Relaxed surfaces of YSiSn (Cmcm)

Miller indices refer to the conventional cell with roughly a = 4.2 Å, b = 15.8 Å, c = 4.0 Å. A slab's termination, or an adsorbate's site, needn't be the most stable one. Unless it was free, the lattice is the bulk crystal's, which may come from another functional.

A (041) slab (10 Si, 10 Sn and 10 Y atoms), relaxed in r2SCAN:
30
Lattice="4.2335 0 0 2.1167 11.4997 0 0 0 30.8917" pbc="T T F"
Si 4.233 4.937 8.761
Sn 4.233 0.684 9.272
Y 2.117 3.016 9.442
Sn 2.117 9.518 9.853
Y 2.117 6.467 10.047
Si 4.233 4.527 11.065
Si 4.233 2.186 11.508
Sn 4.233 8.571 11.663
Y 2.117 0.165 12.167
Y 2.117 3.825 13.048
Sn 2.117 7.168 13.234
Si 4.233 1.817 13.863
Si 2.117 10.944 14.234
Sn 4.233 5.693 14.677
Y 4.233 8.983 15.007
Y 2.117 1.108 15.885
Sn 2.117 4.399 16.214
Si 2.117 10.648 16.658
Si 2.117 8.275 17.029
Sn 4.233 2.924 17.658
Y 4.233 6.267 17.844
Y 4.233 9.927 18.725
Sn 2.117 1.521 19.229
Si 2.117 7.906 19.383
Si 2.117 5.565 19.827
Y 4.233 3.625 20.845
Sn 4.233 0.574 21.038
Y 4.233 7.076 21.45
Sn 2.117 9.408 21.619
Si 2.117 5.155 22.131

A (171) slab (18 Si, 18 Sn and 18 Y atoms), relaxed in r2SCAN with the first 16 atoms held:
54
Lattice="5.7893 0 0 0.7433 13.1155 0 0 0 33.4849" pbc="T T F"
Sn 2.422 5.119 14.793
Si 3.568 10.751 14.806
Sn 5.317 5.3 15.011
Si 4.915 12.784 14.998
Y 1.277 0.22 15.666
Y 3.769 7.973 15.978
Sn 5.518 2.894 16.633
Si 0.875 8.526 16.646
Si 2.221 10.559 16.839
Sn 2.624 3.075 16.852
Y 5.116 11.111 17.506
Y 1.076 5.748 17.819
Sn 2.825 0.669 18.473
Si 3.97 6.3 18.486
Sn 5.719 0.85 18.692
Si 5.317 8.333 18.679
Y 2.189 3.364 8.743
Si 0.804 5.77 9.111
Sn 2.335 0.306 9.236
Si 5.008 4.04 9.233
Y 3.483 6.544 10.145
Sn 6.13 8.16 10.052
Y 5.27 1.388 10.506
Sn 2.821 9.597 10.934
Sn 6.044 11.26 10.922
Si 2.377 2.009 11.254
Si 3.766 3.952 11.357
Y 0.823 4.634 11.969
Y 3.345 12.384 12.331
Sn 5.168 7.455 12.888
Sn 2.288 7.542 13.047
Si 6.257 12.968 13.034
Si 1.027 1.873 13.209
Y 3.944 2.404 13.883
Y 0.701 10.157 14.125
Y 2.395 8.927 19.36
Y 4.198 3.565 19.602
Si 1.326 4.096 20.276
Sn 0.808 11.542 20.437
Si 2.628 6.116 20.451
Sn 3.717 11.629 20.597
Y 5.54 6.701 21.154
Y 1.529 1.335 21.516
Si 4.376 2.017 22.128
Si 5.764 3.96 22.231
Sn 2.841 7.824 22.562
Sn 6.064 9.487 22.551
Y 2.872 4.581 22.979
Y 5.402 12.541 23.34
Sn 2.755 10.924 23.433
Sn 5.807 5.662 24.249
Si 3.134 1.929 24.252
Si 1.548 0.199 24.373
Y 0.163 2.605 24.742

A (190) slab (28 Si, 28 Sn and 28 Y atoms), relaxed in r2SCAN:
84
Lattice="7.8976 0 0 0 20.8038 0 0 0 26.8285" pbc="T T F"
Si 1.08 17.897 7.675
Si 5.029 17.897 7.675
Sn 1.081 8.27 7.97
Sn 5.03 8.27 7.97
Y 3.055 20.033 7.987
Y 7.003 20.033 7.987
Sn 1.079 5.486 8.699
Sn 5.028 5.486 8.699
Si 3.055 17.23 8.895
Si 7.003 17.23 8.895
Y 1.08 15.091 8.983
Y 5.029 15.091 8.983
Si 1.08 0.898 9.392
Si 5.029 0.898 9.392
Y 3.055 3.136 9.636
Y 7.004 3.136 9.636
Sn 1.08 11.932 9.577
Sn 5.029 11.932 9.577
Sn 3.055 9.697 9.696
Sn 7.004 9.697 9.696
Si 3.055 0.289 10.744
Si 7.003 0.289 10.744
Y 1.08 18.798 10.69
Y 5.029 18.798 10.69
Y 3.054 6.937 11.122
Y 7.003 6.937 11.122
Sn 3.055 13.663 11.18
Sn 7.003 13.663 11.18
Si 1.08 4.68 11.298
Si 5.029 4.68 11.298
Sn 1.08 15.723 11.986
Sn 5.029 15.723 11.986
Y 1.08 1.826 12.437
Y 5.029 1.826 12.437
Si 3.054 4.121 12.579
Si 7.003 4.121 12.579
Y 3.054 10.819 12.63
Y 7.003 10.819 12.63
Si 1.08 8.525 12.721
Si 5.029 8.525 12.721
Sn 3.054 17.651 13.037
Sn 7.003 17.651 13.037
Sn 1.08 19.68 13.77
Sn 5.029 19.68 13.77
Si 3.054 8.002 14.086
Si 7.003 8.002 14.086
Y 1.08 5.708 14.177
Y 5.029 5.708 14.177
Si 1.08 12.406 14.228
Si 5.029 12.406 14.228
Y 3.055 14.701 14.369
Y 7.003 14.701 14.369
Sn 3.054 0.803 14.821
Sn 7.003 0.803 14.821
Si 3.055 11.847 15.509
Si 7.003 11.847 15.509
Sn 1.08 2.863 15.626
Sn 5.029 2.863 15.626
Y 1.08 9.59 15.684
Y 5.029 9.59 15.684
Si 1.08 16.238 16.062
Si 5.029 16.238 16.062
Y 3.055 18.533 16.117
Y 7.003 18.533 16.117
Sn 1.081 6.83 17.11
Sn 5.03 6.83 17.11
Sn 3.054 4.594 17.23
Sn 7.003 4.594 17.23
Y 1.08 13.391 17.171
Y 5.029 13.391 17.171
Si 3.055 15.628 17.414
Si 7.003 15.628 17.414
Y 3.055 1.436 17.823
Y 7.004 1.436 17.823
Si 1.08 20.101 17.912
Si 5.029 20.101 17.912
Sn 3.054 11.041 18.108
Sn 7.002 11.041 18.108
Sn 3.056 8.257 18.837
Sn 7.004 8.257 18.837
Y 1.08 17.298 18.819
Y 5.029 17.298 18.819
Si 3.055 19.433 19.132
Si 7.003 19.433 19.132

A (170) slab (20 Si, 20 Sn and 20 Y atoms), relaxed in r2SCAN with the first 22 atoms held:
60
Lattice="7.8976 0 0 0 17.0123 0 0 0 25.6857" pbc="T T F"
Sn 2.962 8.938 11.003
Sn 6.91 8.938 11.003
Si 2.962 16.238 10.988
Si 6.91 16.238 10.988
Si 0.987 3.622 11.81
Si 4.936 3.622 11.81
Sn 0.987 10.921 11.795
Sn 4.936 10.921 11.795
Y 2.962 5.891 12.096
Y 6.91 5.891 12.096
Y 0.987 0.643 12.783
Y 4.936 0.643 12.783
Si 2.962 2.913 13.068
Si 6.91 2.913 13.068
Sn 2.962 12.626 13.083
Sn 6.91 12.626 13.083
Si 0.987 7.309 13.89
Si 4.936 7.309 13.89
Sn 0.987 14.609 13.876
Sn 4.936 14.609 13.876
Y 2.962 9.579 14.176
Y 6.91 9.579 14.176
Si 0.987 13.369 7.657
Si 4.936 13.369 7.657
Y 2.962 15.454 8.144
Y 6.91 15.454 8.144
Y 0.987 10.491 8.791
Y 4.936 10.491 8.791
Si 2.962 12.608 8.815
Si 6.91 12.608 8.815
Sn 0.987 4.625 9.316
Sn 4.936 4.625 9.316
Sn 0.987 7.44 9.34
Sn 4.936 7.44 9.34
Si 0.987 16.984 9.698
Si 4.936 16.984 9.698
Y 2.962 2.194 10.105
Y 6.91 2.194 10.105
Y 0.987 13.973 10.757
Y 4.936 13.973 10.757
Y 0.987 4.355 14.887
Y 4.936 4.355 14.887
Si 2.962 6.623 15.064
Si 6.91 6.623 15.064
Sn 2.962 16.238 15.583
Sn 6.91 16.238 15.583
Sn 0.987 1.417 15.838
Sn 4.936 1.417 15.838
Si 0.987 10.929 16.087
Si 4.936 10.929 16.087
Y 2.962 13.061 16.107
Y 6.91 13.061 16.107
Y 0.987 7.98 16.885
Y 4.936 7.98 16.885
Si 2.962 10.186 17.242
Si 6.91 10.186 17.242
Sn 2.962 5.49 17.508
Sn 6.91 5.49 17.508
Sn 2.962 2.623 17.719
Sn 6.91 2.623 17.719

A (1 11 1) slab (16 Si, 16 Sn and 16 Y atoms), relaxed in r2SCAN with the first 24 atoms held:
48
Lattice="5.7893 0 0 0.3409 17.9474 0 0 0 29.8426" pbc="T T F"
Y 0.875 2.716 12.628
Si 5.859 15.755 12.601
Sn 2.02 7.69 12.778
Sn 4.915 7.822 13.03
Y 0.271 12.796 13.179
Si 1.417 17.705 13.207
Si 3.166 13.199 13.946
Y 3.97 0.161 13.973
Sn 5.116 5.135 14.123
Sn 2.221 5.267 14.374
Y 3.367 10.241 14.524
Si 4.512 15.15 14.552
Si 0.472 10.644 15.291
Y 1.618 15.553 15.318
Sn 2.422 2.579 15.468
Sn 5.317 2.712 15.719
Y 0.673 7.685 15.869
Si 1.819 12.594 15.897
Si 3.568 8.089 16.636
Y 4.714 12.998 16.663
Sn 5.518 0.024 16.813
Sn 2.624 0.156 17.064
Y 3.769 5.13 17.214
Si 4.915 10.039 17.241
Sn 2.616 16.971 9.034
Y 2.183 2.298 9.271
Si 5.087 2.799 9.822
Sn 0.356 14.643 10.091
Si 0.745 4.589 10.352
Y 5.598 17.851 10.519
Si 2.394 0.324 11.344
Y 3.638 5.095 11.284
Sn 3.274 12.119 11.536
Si 3.786 2.207 11.825
Y 3.001 15.349 11.882
Sn 1.02 10.156 11.98
Sn 3.965 15.638 17.863
Si 0.858 5.639 18.018
Y 1.984 10.445 17.961
Sn 1.711 13.675 18.307
Si 2.25 7.522 18.499
Y 1.005 2.751 18.559
Y 5.176 7.943 19.323
Si 3.899 3.257 19.491
Sn 4.628 11.151 19.752
Si 5.346 5.048 20.02
Y 2.461 5.549 20.572
Sn 2.369 8.822 20.808

A (1 11 1) slab (24 Si, 24 Sn and 24 Y atoms), relaxed in r2SCAN with the first 24 atoms held:
72
Lattice="5.7893 0 0 0.3409 17.9474 0 0 0 35.2222" pbc="T T F"
Si 0.472 10.644 15.291
Y 1.618 15.553 15.318
Sn 2.422 2.579 15.468
Sn 5.317 2.712 15.719
Y 0.673 7.685 15.869
Si 1.819 12.594 15.897
Si 3.568 8.089 16.636
Y 4.714 12.998 16.663
Sn 5.518 0.024 16.813
Sn 2.624 0.156 17.064
Y 3.769 5.13 17.214
Si 4.915 10.039 17.241
Si 0.875 5.533 17.981
Y 2.02 10.443 18.008
Sn 3.166 15.416 18.158
Sn 6.06 15.548 18.409
Y 1.076 2.575 18.559
Si 2.221 7.484 18.586
Si 3.97 2.978 19.326
Y 5.116 7.887 19.353
Sn 0.472 12.861 19.503
Sn 3.367 12.993 19.754
Y 4.171 0.019 19.904
Si 5.317 4.928 19.931
Sn 2.666 16.889 9.077
Y 2.197 2.068 9.201
Si 5.012 2.57 9.81
Si 0.741 4.355 10.016
Sn 5.662 14.273 10.3
Y 5.59 17.664 10.491
Y 3.665 4.907 11.211
Si 2.364 0.222 11.38
Sn 3.306 12.059 11.535
Sn 0.853 6.453 11.557
Si 3.76 2.097 11.864
Y 2.875 15.273 11.889
Y 0.826 2.662 12.606
Si 5.793 15.667 12.649
Sn 4.098 7.757 12.656
Sn 0.763 9.518 12.862
Y 0.301 12.765 13.207
Si 1.326 17.616 13.227
Y 3.929 0.083 14.031
Si 3.18 13.187 13.986
Sn 5.175 5.254 14.112
Sn 2.298 5.329 14.238
Y 3.418 10.257 14.51
Si 4.495 15.111 14.582
Si 1.294 0.462 20.641
Y 2.371 5.315 20.712
Sn 3.491 10.243 20.984
Sn 0.614 10.318 21.11
Si 2.609 2.385 21.236
Y 1.86 15.489 21.191
Y 5.489 2.807 22.015
Si 4.804 15.904 21.995
Sn 5.026 6.054 22.36
Sn 1.692 7.816 22.566
Y 4.963 12.911 22.617
Si 6.127 17.852 22.574
Y 2.915 0.3 23.333
Si 2.03 13.475 23.358
Sn 2.483 3.514 23.687
Sn 4.936 9.12 23.665
Si 3.425 15.35 23.842
Y 2.124 10.665 24.011
Y 0.541 15.856 24.731
Sn 0.127 1.3 24.922
Si 5.048 11.218 25.207
Si 0.778 13.002 25.413
Y 3.592 13.505 26.021
Sn 3.464 16.631 26.146

A (010) slab (4 Si, 4 Sn and 4 Y atoms), relaxed in r2SCAN with the first 4 atoms held:
12
Lattice="3.9488 0 0 0 4.2335 0 0 0 29.5687" pbc="T T F"
Sn 2.962 2.117 13.276
Sn 0.987 0 13.56
Y 0.987 2.117 16.009
Si 2.962 0 16.875
Y 0.987 0 7.893
Si 2.962 2.117 8.453
Si 0.987 2.117 9.968
Y 2.962 0 10.859
Si 0.987 0 18.336
Y 2.962 2.117 19.158
Sn 2.962 0 21.547
Sn 0.987 2.117 22.452

A (281) slab (16 Si, 16 Sn and 16 Y atoms), relaxed in r2SCAN:
48
Lattice="8.9607 0 0 0.4802 11.2053 0 0 0 25.5486" pbc="T T F"
Sn 7.783 3.45 7.366
Sn 0.364 1.116 7.634
Si 2.675 6.393 7.92
Si 4.428 7.896 8
Y 5.292 5.174 8.074
Y 2.005 9.403 8.15
Sn 2.957 1.175 9.029
Sn 5.607 0.094 9.183
Si 8.043 5.387 9.203
Y 7.051 8.219 9.35
Y 1.772 4.048 9.358
Si 0.867 7.021 9.361
Sn 8.859 11.014 10.192
Si 4.584 4.128 10.623
Y 7.35 2.812 10.669
Y 3.586 7.086 10.819
Si 6.326 5.799 10.876
Sn 2.638 10.269 11.023
Sn 5.402 9.781 11.702
Si 1.11 2.887 11.946
Y 3.893 1.631 12.049
Y 9.072 5.865 12.125
Si 2.841 4.574 12.232
Sn 8.128 8.99 12.243
Si 6.64 1.685 13.317
Sn 1.833 8.474 13.306
Y 0.409 0.394 13.424
Y 5.588 4.628 13.499
Si 8.371 3.372 13.603
Sn 4.559 7.683 13.847
Sn 7.322 7.195 14.526
Si 3.155 0.46 14.673
Y 6.375 10.378 14.73
Si 4.896 2.131 14.926
Y 2.131 3.447 14.88
Sn 1.102 6.45 15.357
Y 7.709 2.211 16.191
Y 2.91 9.245 16.199
Si 9.094 10.443 16.188
Si 1.438 0.871 16.346
Sn 3.874 6.165 16.366
Sn 6.524 5.084 16.519
Y 7.956 8.061 17.398
Y 4.188 1.085 17.475
Si 5.532 9.568 17.549
Si 7.286 11.071 17.628
Sn 9.116 5.143 17.915
Sn 1.698 2.809 18.183
